Relaxed structures from a DFT study of Si on Hf's site in HfO2 (Pca21)

They can include metastable forms, forms that only their symmetry keeps from distorting, and reference structures, such as a clean host or a free molecule. Many lattices were held, and may come from another functional. Learned potentials proposed many of the starting structures, and made any amorphous part.

A supercell with the defect (47 Hf, 96 O and 1 Si atoms, charge +1, net moment 1 μB), relaxed in HSE06:
144
Lattice="-5.2461 -10.0602 5.0588 -5.2461 5.0301 -10.1176 5.2461 -5.0301 -10.1176" pbc="T T T"
Hf -0.155 -1.189 -17.708
O -1.42 -4.844 -16.436
O -1.395 0.166 -16.424
O -0.702 -2.171 -15.895
Hf -2.452 -6.214 -15.173
Hf 0.153 -3.853 -15.155
Hf -2.457 -1.195 -15.149
O -3.791 -5.215 -13.902
O -1.203 -4.852 -13.897
O -3.835 -0.178 -13.905
O -1.206 0.19 -13.883
O -4.546 -7.894 -13.395
O -1.906 -7.222 -13.378
O 0.712 -2.851 -13.359
O -4.509 -2.849 -13.362
O -1.912 -2.18 -13.38
Hf -2.795 -8.901 -12.659
Hf -5.407 -6.218 -12.634
Hf -0.176 -6.225 -12.64
Hf -2.791 -3.849 -12.63
Hf 2.452 -3.838 -12.627
Hf -0.166 -1.172 -12.64
Hf -2.795 1.156 -12.617
O -4.021 -10.254 -11.399
O -1.407 -9.878 -11.387
O -4.062 -5.201 -11.376
O 1.197 -5.224 -11.36
O 3.823 -4.854 -11.377
O -1.407 -4.85 -11.366
O -4.025 -0.204 -11.364
O -1.416 0.193 -11.298
O -3.334 -7.878 -10.865
O -5.967 -7.261 -10.869
O -5.965 -2.207 -10.855
O -0.729 -2.196 -10.878
O -0.711 -7.207 -10.837
O -3.294 -2.859 -10.783
O 1.882 -2.851 -10.818
O -3.348 2.175 -10.849
Hf 0.138 -3.862 -10.17
Hf -2.438 -11.232 -10.114
Hf -5.046 -8.904 -10.105
Hf 0.187 -8.884 -10.116
Hf -2.451 -6.222 -10.1
Hf 2.788 -6.191 -10.09
Hf -5.062 -3.851 -10.09
Hf -2.384 -1.182 -10.052
Hf -5.07 1.17 -10.118
O -3.822 -10.247 -8.876
O -1.188 -9.882 -8.863
O -6.436 0.17 -8.851
O -3.817 -5.218 -8.845
O 1.412 -5.004 -8.824
O -6.433 -4.864 -8.849
O -1.191 -4.794 -8.832
O 4.06 -4.848 -8.841
O -3.76 -0.167 -8.832
O -0.996 0.013 -8.701
O -4.514 -7.879 -8.354
O -1.912 -12.229 -8.31
O 0.74 -7.83 -8.346
O -7.149 -7.217 -8.31
O -1.895 -7.188 -8.317
O 3.322 -7.182 -8.303
O -4.47 -2.823 -8.315
O -7.134 -2.195 -8.32
O -4.547 2.158 -8.304
O 0.415 -2.351 -8.222
O -1.8 -2.137 -8.122
Hf -0.152 -11.25 -7.591
Hf -2.79 -8.885 -7.585
Hf 2.46 -8.887 -7.584
Hf -5.399 -6.229 -7.561
Hf -0.169 -6.194 -7.561
Hf -8.046 -3.872 -7.621
Hf -5.411 -1.171 -7.565
Hf -2.805 1.199 -7.557
Hf -2.795 -3.89 -7.55
Hf 2.545 -3.87 -7.497
Si -0.47 -1.106 -7.305
O -4.035 -10.247 -6.377
O -9.276 -5.223 -6.377
O -1.491 0.062 -6.352
O 1.219 -10.247 -6.326
O -1.391 -9.86 -6.333
O -4.027 -5.201 -6.326
O 1.215 -5.2 -6.313
O -6.653 -4.842 -6.335
O -1.404 -4.841 -6.3
O -4.071 -0.184 -6.294
O -0.694 -12.255 -5.806
O -3.341 -7.85 -5.849
O 1.921 -7.884 -5.791
O -5.945 -7.213 -5.787
O -0.694 -7.204 -5.789
O -8.568 -2.868 -5.808
O -3.332 -2.873 -5.766
O 1.906 -2.868 -5.774
O -5.945 -2.174 -5.782
O -0.695 -2.117 -5.825
O -3.329 2.162 -5.777
Hf 0.186 -13.929 -5.076
Hf -2.429 -11.221 -5.082
Hf -7.676 -6.217 -5.082
Hf -5.083 -3.863 -5.051
Hf -5.03 -8.922 -4.999
Hf 0.187 -8.896 -5.047
Hf -2.448 -6.226 -5.042
Hf 0.16 -3.832 -5.046
Hf -2.518 -1.201 -5.005
O -3.597 -10.027 -3.983
O -1.104 -9.92 -3.784
O -9.069 -5.234 -3.82
O -3.828 -5.209 -3.796
O -6.46 -4.86 -3.799
O -1.203 -4.846 -3.782
O -3.842 -0.181 -3.76
O -1.227 0.186 -3.806
O -2.002 -12.241 -3.256
O -4.509 -7.831 -3.272
O -7.144 -7.254 -3.302
O -1.888 -7.226 -3.275
O -4.525 -2.856 -3.256
O 0.719 -2.851 -3.251
O -1.9 -2.202 -3.268
Hf -2.791 -8.899 -2.546
Hf -5.414 -6.205 -2.537
Hf -0.161 -6.206 -2.522
Hf -2.788 -3.877 -2.516
Hf -0.187 -1.179 -2.535
O -4.327 -10.279 -1.532
O -1.485 -9.94 -1.261
O -4.029 -5.241 -1.259
O -1.41 -4.866 -1.254
O -5.986 -7.254 -0.772
O -3.347 -7.955 -0.709
O -3.325 -2.85 -0.731
O -0.723 -2.172 -0.718
Hf -2.425 -11.293 0.03
Hf -5.097 -8.923 -0.049
Hf -2.451 -6.244 0.007
O -3.841 -10.258 1.163
O -3.815 -5.208 1.265
O -4.529 -7.897 1.77
